Relaxed structures from a DFT study of an ordered monolayer of the phosphonic acid C2H7O3P (R-PO(OH)2 → RPO3H* + ½ H2, R = ethyl) on bare Co(0001)

They can include metastable forms, forms that only their symmetry keeps from distorting, and reference structures, such as a clean host or a free molecule. Many lattices were held, and may come from another functional. Learned potentials proposed many of the starting structures, and made any amorphous part.

A slab (2 C, 16 Co, 6 H, 3 O and 1 P atoms, net moment 26.6 μB), relaxed in rev-vdW-DF2 with the first 8 atoms held:
28
Lattice="-4.9267 0 0 0 -4.2666 0 0 0 30" pbc="T T F"
Co -2.463 -2.844 1
Co 0 -2.844 1
Co -3.695 -0.711 1
Co -1.232 -0.711 1
Co -3.695 -3.555 3.001
Co -1.232 -3.555 3.001
Co -2.463 -1.422 3.001
Co 0 -1.422 3.001
Co -2.476 -2.85 5.015
Co -3.716 -0.701 5.048
Co -1.224 -0.721 5.027
Co -4.914 -2.833 5.054
Co -1.226 -3.555 6.914
Co -2.466 -1.433 6.923
Co -3.659 -3.552 7.011
Co -0.026 -1.407 7.044
O -3.159 -3.216 8.92
O -0.093 -1.459 9.061
P -4.209 -2.547 9.823
H -0.314 -0.208 9.832
O -0.292 -3.608 10.404
H -2.677 -1.083 10.823
C -3.442 -1.758 11.248
H -4.217 -1.112 11.691
H -2.063 -3.328 11.89
C -2.848 -2.685 12.309
H -3.627 -3.317 12.762
H -2.398 -2.079 13.112

A slab (2 C, 16 Co, 6 H, 3 O and 1 P atoms, net moment 26.7 μB), relaxed in rev-vdW-DF2 with the first 8 atoms held:
28
Lattice="-4.9267 0 0 0 -4.2666 0 0 0 30" pbc="T T F"
Co -2.463 -2.844 1
Co 0 -2.844 1
Co -3.695 -0.711 1
Co -1.232 -0.711 1
Co -3.695 -3.555 3.001
Co -1.232 -3.555 3.001
Co -2.463 -1.422 3.001
Co 0 -1.422 3.001
Co -0.012 -2.856 5.038
Co -3.693 -0.702 5.029
Co -1.241 -0.708 5.045
Co -2.453 -2.846 5.054
Co -0.011 -1.419 6.933
Co -3.706 -3.535 6.968
Co -2.489 -1.428 6.981
Co -1.223 -3.591 7.052
O -3.308 -2.121 8.726
O -1.378 -3.733 9.132
P -2.324 -2.694 9.784
H -1.332 -0.71 9.859
O -1.454 -1.57 10.448
H -3.73 -0.073 10.762
C -3.305 -3.39 11.129
H -4.155 -2.694 11.246
H -1.689 -4.242 12.34
C -2.548 -3.565 12.452
H -2.183 -2.598 12.825
H -3.218 -3.994 13.213

A slab (2 C, 16 Co, 6 H, 3 O and 1 P atoms, net moment 26.9 μB), relaxed in rev-vdW-DF2 with the first 8 atoms held:
28
Lattice="2.4633 4.2666 0 -4.9267 0 0 0 0 30" pbc="T T F"
Co -2.463 1.422 1
Co 0 1.422 1
Co -1.232 3.555 1
Co 1.232 3.555 1
Co -3.695 0.711 3.001
Co -1.232 0.711 3.001
Co -2.463 2.844 3.001
Co 0 2.844 3.001
Co -2.455 1.435 5.04
Co 0.003 1.413 5.027
Co -1.238 3.544 5.029
Co 1.242 3.554 5.039
Co -3.686 0.695 6.93
Co -0.009 2.821 6.937
Co -1.236 0.712 6.975
Co -2.476 2.857 7.03
O -2.298 0.3 8.702
O -2.574 2.811 9.155
H -4.664 0.154 9.594
P -2.834 1.392 9.658
O 0.526 1.105 9.821
C -2.182 1.197 11.329
H -1.1 1.371 11.275
H 0.295 3.285 11.267
H -2.623 2.012 11.929
C -0.046 4.095 11.929
H -1.13 3.973 12.073
H 0.442 3.977 12.909

A slab (2 C, 20 Co, 6 H, 3 O and 1 P atoms, net moment 33 μB), relaxed in rev-vdW-DF2 with the first 10 atoms held:
32
Lattice="-6.1583 -2.1333 0 0 -4.2666 0 0 0 30" pbc="T T F"
Co -3.695 -4.978 1
Co -4.927 -2.844 1
Co -2.463 -2.844 1
Co 0 -2.844 1
Co -1.232 -0.711 1
Co -4.927 -5.689 3.001
Co -3.695 -3.555 3.001
Co -1.232 -3.555 3.001
Co -2.463 -1.422 3.001
Co 0 -1.422 3.001
Co -6.147 -4.965 5.048
Co -3.694 -4.982 5.029
Co -2.469 -2.85 5.024
Co -1.217 -0.724 5.039
Co -4.936 -2.848 5.06
Co -1.222 -3.539 6.93
Co -4.917 -5.686 6.976
Co -3.664 -3.584 6.972
Co -2.455 -1.446 6.957
Co -0.024 -1.381 7.073
O -4.032 -4.946 8.674
O -5.928 -3.31 9.177
P -4.94 -4.331 9.783
H -5.929 -6.29 9.971
H -3.379 -2.721 10.425
O -5.734 -5.45 10.547
H -2.186 -4.959 10.769
C -3.849 -3.551 10.98
C -2.774 -4.475 11.564
H -4.473 -3.101 11.769
H -3.216 -5.254 12.201
H -2.077 -3.885 12.178

A slab (2 C, 20 Co, 6 H, 3 O and 1 P atoms, net moment 33 μB), relaxed in rev-vdW-DF2 with the first 10 atoms held:
32
Lattice="-6.1583 -2.1333 0 0 -4.2666 0 0 0 30" pbc="T T F"
Co -3.695 -4.978 1
Co -4.927 -2.844 1
Co -2.463 -2.844 1
Co 0 -2.844 1
Co -1.232 -0.711 1
Co -4.927 -5.689 3.001
Co -3.695 -3.555 3.001
Co -1.232 -3.555 3.001
Co -2.463 -1.422 3.001
Co 0 -1.422 3.001
Co -6.153 -4.97 5.035
Co -3.703 -4.967 5.036
Co -2.474 -2.859 5.038
Co -1.223 -0.714 5.019
Co -4.904 -2.847 5.065
Co -1.246 -3.537 6.947
Co -2.465 -1.441 6.923
Co -4.936 -5.691 6.973
Co -0.035 -1.396 6.975
Co -3.669 -3.605 7.069
O -5.818 -2.16 8.67
O -3.917 -3.8 9.148
P -4.897 -2.777 9.764
H -3.907 -5.086 9.939
H -0.283 -2.264 10.42
O -4.091 -1.659 10.517
H -1.495 -4.3 10.76
C -5.976 -3.56 10.969
C -0.897 -0.51 11.553
H -5.342 -3.999 11.755
H -0.456 -3.991 12.183
H -1.584 -1.103 12.176

A slab (2 C, 20 Co, 6 H, 3 O and 1 P atoms, net moment 33 μB), relaxed in rev-vdW-DF2 with the first 10 atoms held:
32
Lattice="-6.1583 -2.1333 0 0 -4.2666 0 0 0 30" pbc="T T F"
Co -3.695 -4.978 1
Co -4.927 -2.844 1
Co -2.463 -2.844 1
Co 0 -2.844 1
Co -1.232 -0.711 1
Co -4.927 -5.689 3.001
Co -3.695 -3.555 3.001
Co -1.232 -3.555 3.001
Co -2.463 -1.422 3.001
Co 0 -1.422 3.001
Co -6.155 -4.98 5.023
Co -3.697 -4.963 5.044
Co -2.47 -2.856 5.037
Co -1.218 -0.715 5.021
Co -4.909 -2.847 5.055
Co -2.468 -1.405 6.926
Co -4.932 -5.685 6.966
Co -1.236 -3.579 6.953
Co -0.027 -1.45 6.967
Co -3.668 -3.513 7.063
O -5.821 -4.942 8.656
O -3.924 -3.304 9.163
P -4.915 -4.323 9.765
H -3.931 -2.016 9.957
H -0.307 -0.565 10.389
O -4.128 -5.444 10.533
H -1.537 -2.787 10.682
C -6.019 -3.539 10.947
C -0.961 -2.32 11.497
H -5.406 -3.104 11.753
H -0.545 -3.113 12.135
H -1.664 -1.727 12.1

A slab (2 C, 24 Co, 6 H, 3 O and 1 P atoms, net moment 39.8 μB), relaxed in rev-vdW-DF2 with the first 12 atoms held:
36
Lattice="-1.2317 6.3999 0 -4.9267 0 0 0 0 30" pbc="T T F"
Co -4.927 1.422 1
Co -2.463 1.422 1
Co -3.695 3.555 1
Co -1.232 3.555 1
Co -4.927 5.689 1
Co -2.463 5.689 1
Co -3.695 0.711 3.001
Co -1.232 0.711 3.001
Co -4.927 2.844 3.001
Co -2.463 2.844 3.001
Co -3.695 4.978 3.001
Co -1.232 4.978 3.001
Co -2.461 1.406 5.049
Co -3.709 3.544 5.028
Co -1.218 3.546 5.028
Co -4.928 5.71 5.032
Co -2.46 5.696 5.021
Co -4.92 1.43 5.089
Co -2.472 2.858 6.92
Co -3.691 4.969 6.921
Co -1.24 4.977 6.924
Co -3.678 0.702 7.043
Co -1.228 0.678 6.996
Co -4.946 2.89 7.058
O -5.111 2.939 9.104
O -1.178 0.548 9.202
O -3.651 0.797 9.155
H -2.177 0.776 9.367
P -4.911 1.532 9.647
C -4.929 1.545 11.452
H -1.832 5.862 11.728
H -0.962 1.997 11.758
H -4.137 2.244 11.773
H -5.004 6.119 11.763
C -4.738 0.152 12.064
H -4.769 0.203 13.163

A slab (2 C, 24 Co, 6 H, 3 O and 1 P atoms, net moment 39.8 μB), relaxed in rev-vdW-DF2 with the first 12 atoms held:
36
Lattice="-1.2317 6.3999 0 -4.9267 0 0 0 0 30" pbc="T T F"
Co -4.927 1.422 1
Co -2.463 1.422 1
Co -3.695 3.555 1
Co -1.232 3.555 1
Co -4.927 5.689 1
Co -2.463 5.689 1
Co -3.695 0.711 3.001
Co -1.232 0.711 3.001
Co -4.927 2.844 3.001
Co -2.463 2.844 3.001
Co -3.695 4.978 3.001
Co -1.232 4.978 3.001
Co -3.685 3.544 5.046
Co -1.232 3.536 5.04
Co -4.925 5.701 5.026
Co -2.462 5.689 5.006
Co -4.912 1.426 5.053
Co -2.48 1.426 5.062
Co -1.238 0.701 6.923
Co -3.685 4.989 6.925
Co -1.244 4.981 6.918
Co -3.717 0.669 7.048
Co -2.446 2.849 7.039
Co -4.918 2.879 6.985
O -3.906 0.624 9.073
O -2.4 2.735 9.145
O -4.851 3.029 9.226
H -0.919 2.792 9.373
P -3.669 2.018 9.638
C -3.659 1.934 11.442
H -0.441 0.588 11.598
H -2.889 1.193 11.709
H -0.842 2.315 11.818
H -3.33 2.915 11.822
C -5.017 1.54 12.026
H -4.951 1.423 13.118

A slab (2 C, 24 Co, 6 H, 3 O and 1 P atoms, net moment 39.9 μB), relaxed in rev-vdW-DF2 with the first 12 atoms held:
36
Lattice="-1.2317 6.3999 0 -4.9267 0 0 0 0 30" pbc="T T F"
Co -4.927 1.422 1
Co -2.463 1.422 1
Co -3.695 3.555 1
Co -1.232 3.555 1
Co -4.927 5.689 1
Co -2.463 5.689 1
Co -3.695 0.711 3.001
Co -1.232 0.711 3.001
Co -4.927 2.844 3.001
Co -2.463 2.844 3.001
Co -3.695 4.978 3.001
Co -1.232 4.978 3.001
Co -4.926 1.415 5.015
Co -2.466 1.439 5.037
Co -1.24 3.546 5.031
Co -4.911 5.674 5.038
Co -2.484 5.682 5.039
Co -3.678 3.561 5.082
Co -3.705 0.715 6.937
Co -1.223 0.696 6.941
Co -4.918 2.829 6.942
Co -1.242 4.985 6.92
Co -2.431 2.818 7.055
Co -3.726 4.995 7.098
O -2.124 2.895 9.006
O -3.883 4.796 9.132
H -5.505 4.949 9.723
P -2.669 4.097 9.792
O -1.516 5.176 10.017
H -4.968 2.459 10.65
H -3.544 1.432 10.887
C -4.102 2.282 11.307
C -3.199 3.52 11.42
H -3.71 4.362 11.919
H -2.29 3.297 12.005
H -4.48 1.991 12.3

A slab (2 C, 24 Co, 6 H, 3 O and 1 P atoms, net moment 39.5 μB), relaxed in rev-vdW-DF2 with the first 12 atoms held:
36
Lattice="-7.39 0 0 0 -4.2666 0 0 0 30" pbc="T T F"
Co -4.927 -2.844 1
Co -2.463 -2.844 1
Co 0 -2.844 1
Co -6.158 -0.711 1
Co -3.695 -0.711 1
Co -1.232 -0.711 1
Co -6.158 -3.555 3.001
Co -3.695 -3.555 3.001
Co -1.232 -3.555 3.001
Co -4.927 -1.422 3.001
Co -2.463 -1.422 3.001
Co 0 -1.422 3.001
Co -2.448 -2.852 5.041
Co -4.933 -2.848 5.037
Co -6.161 -0.717 5.037
Co -3.699 -0.718 5.027
Co -0.01 -2.851 5.061
Co -1.227 -0.699 5.054
Co -2.481 -1.403 6.948
Co -6.125 -3.587 6.98
Co -3.683 -3.554 6.954
Co -4.895 -1.45 6.98
Co 0 -1.426 6.971
Co -1.261 -3.517 7.078
O -6.485 -0.696 8.653
O -0.984 -3.321 9.164
P -7.385 -0.074 9.767
H -0.989 -2.027 9.969
H -5.846 -2.703 10.368
O -0.775 -1.193 10.543
H -4.557 -0.608 10.624
C -6.269 -3.55 10.934
C -5.143 -0.182 11.454
H -6.869 -3.124 11.753
H -4.454 -3.857 12.075
H -5.532 -1.004 12.071
